Relaxed surfaces of Sr3As2O6 (R-3c)

Miller indices refer to the conventional cell with roughly a = 5.7 Å, c = 37.5 Å. A slab's termination, or an adsorbate's site, needn't be the most stable one. Unless it was free, the lattice is the bulk crystal's, which may come from another functional.

A (01-12) slab (12 As, 36 O and 18 Sr atoms), relaxed in r2SCAN:
66
Lattice="5.6501 0 0 0 13.1289 0 0 0 28.5815" pbc="T T F"
As 0.013 0.214 7.495
As 2.812 6.778 7.495
O 4.293 1.016 8.228
O 4.182 7.581 8.228
O 3.076 5.178 8.319
O 5.4 11.742 8.319
O 1.249 0.806 8.637
O 1.576 7.37 8.637
Sr 5.552 5.593 8.907
Sr 2.923 12.157 8.907
Sr 2.842 2.697 9.236
Sr 5.633 9.261 9.236
O 1.244 4.201 10.539
O 1.581 10.766 10.539
Sr 2.824 6.421 10.646
Sr 0.001 12.985 10.646
O 3.161 0.618 10.818
O 5.314 7.183 10.818
O 4.202 4.138 10.973
O 4.273 10.703 10.973
As 0.027 3.267 11.405
As 2.799 9.832 11.405
As 2.849 0.844 12.518
As 5.626 7.409 12.518
O 1.473 6.524 12.786
O 1.352 13.089 12.786
O 0.331 3.675 13.09
O 2.494 10.239 13.09
Sr 2.83 4.32 13.347
O 4.418 6.37 13.275
Sr 5.645 10.885 13.347
O 4.058 12.934 13.275
Sr 0.021 1.459 14.291
Sr 2.804 8.023 14.291
Sr 5.645 5.161 15.235
Sr 2.83 11.726 15.235
O 4.058 3.112 15.306
O 4.418 9.676 15.306
O 2.494 5.807 15.491
O 0.331 12.371 15.491
O 1.352 2.957 15.796
O 1.473 9.522 15.796
As 2.849 2.073 16.063
As 5.626 8.637 16.063
As 2.799 6.214 17.177
As 0.027 12.779 17.177
O 4.273 5.343 17.608
O 4.202 11.908 17.608
O 3.161 2.299 17.763
O 5.314 8.863 17.763
Sr 0.001 3.061 17.936
Sr 2.824 9.625 17.936
O 1.581 5.28 18.042
O 1.244 11.845 18.042
Sr 2.842 0.22 19.346
Sr 5.633 6.785 19.346
Sr 2.923 3.889 19.674
Sr 5.552 10.453 19.674
O 1.249 2.111 19.945
O 1.576 8.676 19.945
O 5.4 4.304 20.263
O 3.076 10.868 20.263
O 4.293 1.901 20.354
O 4.182 8.465 20.354
As 0.013 2.703 21.087
As 2.812 9.268 21.087
